Relaxed structures: P4/mmm TiAlN2(001) [rock salt (100)] on Pnnm CuSe2(101)

9 cells of TiAlN2(001) on 2 of CuSe2(101), with [010] along [1-1-1]; the film is strained by +0.7% and −0.1% in the plane and +0.1% along its normal. The learned potential PET-MAD placed the film on the substrate, for up to three pairs of terminations. DFT then relaxed up to 6 Å on each side of the interface, with the rest of the substrate held and the rest of the film rigid, and the same atoms of each slab alone.

The interface (27 Al, 16 Cu, 54 N, 32 Se and 27 Ti atoms), relaxed in r2SCAN+rVV10:
156
Lattice="6.1953 6.2471 0 -6.1953 6.2471 0 0 0 38.4" pbc="T T F"
Se 0.744 2.771 7.496
Se -3.842 5.895 7.5
Se 2.354 5.896 7.5
Se 0.744 9.018 7.496
Cu 0.123 0.475 8.268
Cu -3.223 3.602 8.273
Cu 2.972 3.603 8.273
Cu 0.123 6.722 8.268
Se -0.745 4.31 8.5
Se -2.352 7.436 8.503
Se 3.843 7.436 8.503
Se -0.745 10.557 8.5
Se 2.347 3.689 10.638
Se -5.447 6.812 10.635
Se 0.748 6.812 10.635
Se 2.347 9.936 10.638
Cu -0.048 4.447 11.033
Cu -3.052 7.575 11.04
Cu 3.143 7.575 11.04
Cu -0.048 10.694 11.033
Se -0.728 2.075 11.655
Se -2.369 5.199 11.655
Se 3.826 5.199 11.655
Se -0.728 8.322 11.655
Se 0.791 4.527 13.638
Se 2.365 7.764 13.688
Se -3.845 7.653 13.803
Se 0.807 10.786 13.922
Cu 0.014 2.202 13.997
Cu -3.07 5.311 14.035
Cu -0.03 8.416 14.057
Cu 3.11 5.348 14.227
Se -0.732 6.105 14.547
Se 5.466 6.207 14.643
Se -2.278 3.055 14.657
Se -2.31 9.183 14.792
Cu 0.429 7.042 16.418
Se 2.255 5.555 16.59
Cu -2.217 3.031 17.026
Cu 5.816 6.304 16.97
Cu -2.655 8.775 17.16
Se 1.038 8.971 17.724
Se 1.329 1.498 17.805
Se -3.222 5.064 17.782
Se 3.655 7.059 17.825
Se -0.933 10.417 17.83
Se -1.445 6.801 17.894
Se -0.057 3.465 18.023
Ti -1.009 2.658 20.397
Ti -3.095 4.726 20.353
Ti 1.026 4.692 20.424
Ti -5.135 6.837 20.36
Ti -1.021 6.81 20.411
Ti 3.122 6.793 20.375
Ti 1.052 8.87 20.388
Ti -1.009 10.953 20.378
N 3.103 4.706 20.493
N 1.045 6.789 20.494
N 5.204 6.811 20.531
Ti -3.081 8.882 20.518
N 3.118 8.898 20.529
N 1.045 10.976 20.543
N -1.043 4.737 20.601
N -3.095 6.811 20.607
N -1.019 8.874 20.598
N 1.06 2.634 20.674
Al -1.039 4.725 22.543
Al 3.119 4.737 22.515
Al -3.092 6.779 22.548
Al 1.049 6.804 22.508
N 3.113 6.796 22.546
Al 5.187 6.805 22.509
Al 3.111 8.894 22.522
Al 1.048 10.974 22.514
N -1.034 2.638 22.566
Al 1.032 2.629 22.589
N -3.097 4.719 22.574
N 1.055 4.743 22.551
N -5.154 6.789 22.571
N -1.012 6.801 22.582
N -3.073 8.901 22.572
Al -0.999 8.884 22.559
N 1.056 8.877 22.555
N -1.022 10.977 22.562
Ti -1.029 2.635 24.647
Ti -3.089 4.75 24.649
Ti 1.05 4.76 24.636
Ti -5.152 6.769 24.648
Ti -1.017 6.773 24.644
Ti 3.114 6.774 24.63
Ti -3.076 8.889 24.641
Ti 1.054 8.879 24.642
Ti -1.02 11.003 24.638
N 1.044 2.641 24.662
N -1.018 4.704 24.664
N 3.112 4.707 24.669
N -3.085 6.819 24.664
N 1.049 6.82 24.67
N 5.178 6.82 24.669
N -1.013 8.888 24.668
N 3.111 8.886 24.672
N 1.044 10.948 24.67
N -1.018 2.639 26.746
Al 1.047 2.639 26.746
N -3.083 4.721 26.746
Al -1.018 4.721 26.746
N 1.047 4.721 26.746
Al 3.112 4.721 26.746
N -5.148 6.803 26.746
Al -3.083 6.803 26.746
N -1.018 6.803 26.746
Al 1.047 6.803 26.746
N 3.112 6.803 26.746
Al 5.177 6.803 26.746
N -3.083 8.886 26.746
Al -1.018 8.886 26.746
N 1.047 8.886 26.746
Al 3.112 8.886 26.746
N -1.018 10.968 26.746
Al 1.047 10.968 26.746
Ti -1.019 2.637 28.825
N 1.046 2.638 28.819
Ti -3.084 4.72 28.825
N -1.019 4.72 28.819
Ti 1.046 4.72 28.825
N 3.111 4.72 28.819
Ti -5.149 6.802 28.825
N -3.084 6.803 28.819
Ti -1.019 6.802 28.825
N 1.046 6.803 28.819
Ti 3.112 6.802 28.825
N 5.177 6.803 28.819
Ti -3.084 8.884 28.825
N -1.019 8.885 28.819
Ti 1.046 8.884 28.825
N 3.111 8.885 28.819
Ti -1.019 10.967 28.825
N 1.046 10.967 28.819
Al 1.047 2.641 30.891
Al -1.018 4.723 30.891
Al 3.112 4.723 30.891
Al -3.083 6.806 30.891
Al 1.047 6.806 30.891
Al 5.177 6.806 30.891
Al -1.018 8.888 30.891
Al 3.112 8.888 30.891
Al 1.047 10.97 30.891
N -1.023 2.638 30.979
N -3.088 4.721 30.979
N 1.042 4.721 30.979
N -5.153 6.803 30.979
N -1.023 6.803 30.979
N 3.108 6.803 30.979
N -3.088 8.885 30.979
N 1.042 8.885 30.979
N -1.023 10.968 30.979

The strained slab of P4/mmm TiAlN2(001) [rock salt (100)] alone (27 Al, 54 N and 27 Ti atoms), relaxed in r2SCAN+rVV10:
108
Lattice="6.1953 6.2471 0 -6.1953 6.2471 0 0 0 24" pbc="T T F"
N 1.052 2.629 6.735
N -1.013 4.711 6.735
N 3.117 4.711 6.735
N -3.078 6.793 6.735
N 1.052 6.793 6.735
N 5.182 6.793 6.735
N -1.013 8.876 6.735
N 3.117 8.876 6.735
N 1.052 10.958 6.735
Ti -1.013 2.628 6.769
Ti -3.078 4.711 6.769
Ti 1.052 4.711 6.769
Ti -5.143 6.793 6.769
Ti -1.013 6.793 6.769
Ti 3.117 6.793 6.769
Ti -3.078 8.876 6.769
Ti 1.052 8.876 6.769
Ti -1.013 10.958 6.769
N -1.013 2.628 8.806
Al 1.052 2.629 8.817
N -3.078 4.711 8.806
Al -1.013 4.711 8.817
N 1.052 4.711 8.806
Al 3.117 4.711 8.817
N -5.143 6.793 8.806
Al -3.078 6.793 8.817
N -1.013 6.793 8.806
Al 1.052 6.793 8.817
N 3.117 6.793 8.806
Al 5.182 6.793 8.817
N -3.078 8.876 8.806
Al -1.013 8.876 8.817
N 1.052 8.876 8.806
Al 3.117 8.876 8.817
N -1.013 10.958 8.806
Al 1.052 10.958 8.817
Ti -1.013 2.629 10.903
N 1.052 2.628 10.897
Ti -3.078 4.711 10.903
N -1.013 4.711 10.897
Ti 1.052 4.711 10.903
N 3.117 4.711 10.897
Ti -5.144 6.793 10.903
N -3.078 6.793 10.897
Ti -1.013 6.793 10.903
N 1.052 6.793 10.897
Ti 3.117 6.793 10.903
N 5.182 6.793 10.897
Ti -3.078 8.876 10.903
N -1.013 8.876 10.897
Ti 1.052 8.876 10.903
N 3.117 8.876 10.897
Ti -1.013 10.958 10.903
N 1.052 10.958 10.897
N -1.013 2.628 12.985
Al 1.052 2.628 12.985
N -3.078 4.711 12.985
Al -1.013 4.711 12.985
N 1.052 4.711 12.985
Al 3.117 4.711 12.985
N -5.144 6.793 12.985
Al -3.078 6.793 12.985
N -1.013 6.793 12.985
Al 1.052 6.793 12.985
N 3.117 6.793 12.985
Al 5.182 6.793 12.985
N -3.078 8.876 12.985
Al -1.013 8.876 12.985
N 1.052 8.876 12.985
Al 3.117 8.876 12.985
N -1.013 10.958 12.985
Al 1.052 10.958 12.985
Ti -1.014 2.627 15.064
N 1.051 2.628 15.057
Ti -3.079 4.709 15.064
N -1.014 4.71 15.057
Ti 1.051 4.71 15.064
N 3.116 4.71 15.057
Ti -5.144 6.792 15.064
N -3.079 6.792 15.057
Ti -1.014 6.792 15.064
N 1.051 6.792 15.057
Ti 3.116 6.792 15.064
N 5.181 6.792 15.057
Ti -3.079 8.874 15.064
N -1.014 8.875 15.057
Ti 1.051 8.874 15.064
N 3.116 8.875 15.057
Ti -1.014 10.957 15.064
N 1.051 10.957 15.057
Al 1.052 2.631 17.13
Al -1.013 4.713 17.13
Al 3.117 4.713 17.13
Al -3.078 6.795 17.13
Al 1.052 6.795 17.13
Al 5.182 6.796 17.13
Al -1.013 8.878 17.13
Al 3.117 8.878 17.13
Al 1.052 10.96 17.13
N -1.018 2.628 17.218
N -3.083 4.71 17.218
N 1.047 4.71 17.218
N -5.148 6.793 17.218
N -1.018 6.793 17.218
N 3.112 6.793 17.218
N -3.083 8.875 17.218
N 1.047 8.875 17.218
N -1.018 10.957 17.218

The interface (27 Al, 16 Cu, 54 N, 32 Se and 27 Ti atoms), relaxed in r2SCAN+rVV10:
156
Lattice="6.1953 6.2471 0 -6.1953 6.2471 0 0 0 38.4" pbc="T T F"
Se 0.744 2.771 7.513
Se -3.842 5.895 7.517
Se 2.354 5.896 7.517
Se 0.744 9.018 7.513
Cu 0.123 0.475 8.285
Cu -3.223 3.602 8.29
Cu 2.972 3.603 8.29
Cu 0.123 6.722 8.285
Se -0.745 4.31 8.517
Se -2.352 7.436 8.52
Se 3.843 7.436 8.52
Se -0.745 10.557 8.517
Se 2.347 3.689 10.655
Se -5.447 6.812 10.652
Se 0.748 6.812 10.652
Se 2.347 9.936 10.655
Cu -0.048 4.447 11.05
Cu -3.052 7.575 11.057
Cu 3.143 7.575 11.057
Cu -0.048 10.694 11.05
Se -0.728 2.075 11.672
Se -2.369 5.199 11.672
Se 3.826 5.199 11.672
Se -0.728 8.322 11.672
Se 0.737 4.543 13.643
Se 2.22 7.653 13.895
Cu 3.098 5.265 14.047
Se -3.865 7.715 13.971
Cu -0.024 2.225 14.056
Cu -3.087 5.372 14.066
Cu -0.122 8.474 14.098
Se 0.795 10.82 14.132
Se -2.415 3.058 14.611
Se 5.356 6.268 14.609
Se -0.783 6.074 14.66
Se -2.345 9.315 14.935
Cu -0.306 0.783 16.794
Cu -2.942 3.161 16.921
Cu -0.229 5.399 16.859
Cu -2.735 9.319 17.404
Se -0.624 3.112 17.769
Se 1.886 5.024 17.824
Se -2.796 5.475 17.826
Se 3.425 7.031 17.813
Se -4.389 7.447 17.82
Se -0.761 7.552 17.877
Se 1.035 9.342 17.879
Se -0.737 11.099 17.863
Al -0.668 3.123 20.253
Al -2.738 5.193 20.309
Al 1.425 5.18 20.27
Al -4.783 7.3 20.271
Al -0.665 7.277 20.325
Al 3.472 7.284 20.293
Al -0.663 11.435 20.312
Al 1.401 9.356 20.385
Al -2.719 9.36 20.539
N -0.651 1.034 20.556
N -2.738 3.115 20.553
N 1.422 3.12 20.595
N -4.796 5.206 20.581
N -0.653 5.196 20.558
N 3.487 5.173 20.618
N -2.723 7.302 20.618
N 1.409 7.261 20.58
N -0.681 9.353 20.635
Ti -0.657 1.03 22.564
Ti -2.719 3.11 22.579
Ti 1.379 3.112 22.59
Ti -4.796 5.219 22.575
Ti -0.656 5.203 22.567
Ti 3.469 5.227 22.595
Ti -2.731 7.254 22.594
Ti 1.403 7.259 22.574
Ti -0.647 9.356 22.606
N -0.665 3.116 22.708
N -2.726 5.19 22.697
N 1.403 5.191 22.726
N -4.795 7.284 22.723
N -0.66 7.274 22.718
N 3.472 7.285 22.701
N -2.73 9.363 22.691
N 1.406 9.362 22.681
N -0.66 11.445 22.724
Al -0.666 3.115 24.736
Al -2.728 5.193 24.735
Al 1.4 5.197 24.74
Al -4.797 7.28 24.742
Al -0.661 7.274 24.74
Al 3.469 7.284 24.739
Al -2.73 9.362 24.729
Al 1.406 9.362 24.731
Al -0.661 11.449 24.739
N -0.666 1.036 24.774
N -2.731 3.115 24.77
N 1.404 3.115 24.776
N -4.79 5.193 24.774
N -0.666 5.195 24.774
N 3.468 5.196 24.778
N -2.728 7.281 24.777
N 1.405 7.283 24.774
N -0.662 9.36 24.777
Ti -0.663 1.032 26.857
Ti -2.728 3.115 26.857
N -0.663 3.115 26.857
Ti 1.402 3.115 26.857
Ti -4.793 5.197 26.857
N -2.728 5.197 26.857
Ti -0.663 5.197 26.857
N 1.402 5.197 26.857
Ti 3.467 5.197 26.857
N -4.793 7.279 26.857
Ti -2.728 7.279 26.857
N -0.663 7.279 26.857
Ti 1.402 7.279 26.857
N 3.467 7.279 26.857
N -2.728 9.362 26.857
Ti -0.663 9.362 26.857
N 1.402 9.362 26.857
N -0.663 11.444 26.857
N -0.664 1.032 28.931
N -2.729 3.114 28.931
Al -0.663 3.115 28.932
N 1.402 3.114 28.931
N -4.794 5.197 28.931
Al -2.728 5.197 28.932
N -0.664 5.197 28.931
Al 1.402 5.197 28.932
N 3.467 5.197 28.931
Al -4.793 7.28 28.932
N -2.729 7.279 28.931
Al -0.663 7.28 28.932
N 1.402 7.279 28.931
Al 3.468 7.28 28.932
Al -2.728 9.362 28.932
N -0.664 9.361 28.931
Al 1.402 9.362 28.932
Al -0.663 11.444 28.932
Ti -0.668 1.03 30.934
Ti -2.733 3.112 30.934
Ti 1.397 3.112 30.934
Ti -4.798 5.195 30.934
Ti -0.668 5.195 30.934
Ti 3.462 5.195 30.934
Ti -2.733 7.277 30.934
Ti 1.397 7.277 30.934
Ti -0.668 9.359 30.934
N -0.667 3.113 30.98
N -2.732 5.195 30.98
N 1.398 5.195 30.98
N -4.798 7.278 30.98
N -0.667 7.278 30.98
N 3.463 7.278 30.98
N -2.732 9.36 30.98
N 1.398 9.36 30.98
N -0.667 11.443 30.98

The strained slab of P4/mmm TiAlN2(001) [rock salt (100)] alone (27 Al, 54 N and 27 Ti atoms), relaxed in r2SCAN+rVV10:
108
Lattice="6.1953 6.2471 0 -6.1953 6.2471 0 0 0 24" pbc="T T F"
N -0.715 1.04 6.743
N -2.78 3.122 6.743
N 1.35 3.122 6.743
N -4.846 5.205 6.743
N -0.715 5.205 6.743
N 3.415 5.205 6.743
N -2.78 7.287 6.743
N 1.35 7.287 6.743
N -0.715 9.369 6.743
Al -0.715 3.122 6.851
Al -2.78 5.205 6.851
Al 1.35 5.205 6.851
Al -4.845 7.287 6.851
Al -0.715 7.287 6.851
Al 3.415 7.287 6.851
Al -2.78 9.369 6.851
Al 1.35 9.369 6.851
Al -0.715 11.452 6.851
Ti -0.715 1.04 8.899
Ti -2.78 3.122 8.899
N -0.715 3.122 8.904
Ti 1.35 3.122 8.899
Ti -4.845 5.204 8.899
N -2.78 5.205 8.904
Ti -0.715 5.205 8.899
N 1.35 5.205 8.904
Ti 3.415 5.205 8.899
N -4.845 7.287 8.904
Ti -2.78 7.287 8.899
N -0.715 7.287 8.904
Ti 1.35 7.287 8.899
N 3.415 7.287 8.904
N -2.78 9.369 8.904
Ti -0.715 9.369 8.899
N 1.35 9.369 8.904
N -0.715 11.452 8.904
N -0.715 1.04 11.008
N -2.78 3.122 11.008
Al -0.715 3.122 10.994
N 1.35 3.122 11.008
N -4.845 5.205 11.008
Al -2.78 5.205 10.994
N -0.715 5.205 11.008
Al 1.35 5.205 10.994
N 3.415 5.205 11.008
Al -4.845 7.287 10.994
N -2.78 7.287 11.008
Al -0.715 7.287 10.994
N 1.35 7.287 11.008
Al 3.415 7.287 10.994
Al -2.78 9.369 10.994
N -0.715 9.369 11.008
Al 1.35 9.369 10.994
Al -0.715 11.452 10.994
Ti -0.715 1.04 13.091
Ti -2.78 3.122 13.091
N -0.715 3.122 13.091
Ti 1.35 3.122 13.091
Ti -4.845 5.204 13.091
N -2.78 5.205 13.091
Ti -0.715 5.204 13.091
N 1.35 5.205 13.091
Ti 3.415 5.205 13.091
N -4.845 7.287 13.091
Ti -2.78 7.287 13.091
N -0.715 7.287 13.091
Ti 1.35 7.287 13.091
N 3.415 7.287 13.091
N -2.78 9.369 13.091
Ti -0.715 9.369 13.091
N 1.35 9.369 13.091
N -0.715 11.452 13.091
N -0.716 1.039 15.166
N -2.781 3.122 15.166
Al -0.715 3.122 15.166
N 1.349 3.122 15.166
N -4.846 5.204 15.166
Al -2.78 5.205 15.166
N -0.716 5.204 15.166
Al 1.35 5.205 15.166
N 3.414 5.204 15.166
Al -4.845 7.287 15.166
N -2.781 7.287 15.166
Al -0.715 7.287 15.166
N 1.349 7.287 15.166
Al 3.415 7.287 15.166
Al -2.78 9.369 15.166
N -0.716 9.369 15.166
Al 1.35 9.369 15.166
Al -0.715 11.452 15.166
Ti -0.72 1.037 17.169
Ti -2.785 3.12 17.169
N -0.72 3.12 17.215
Ti 1.345 3.12 17.169
Ti -4.85 5.202 17.169
N -2.785 5.203 17.215
Ti -0.72 5.202 17.169
N 1.345 5.203 17.215
Ti 3.41 5.202 17.169
N -4.85 7.285 17.215
Ti -2.785 7.284 17.169
N -0.72 7.285 17.215
Ti 1.345 7.284 17.169
N 3.411 7.285 17.215
N -2.785 9.367 17.215
Ti -0.72 9.367 17.169
N 1.345 9.367 17.215
N -0.72 11.45 17.215
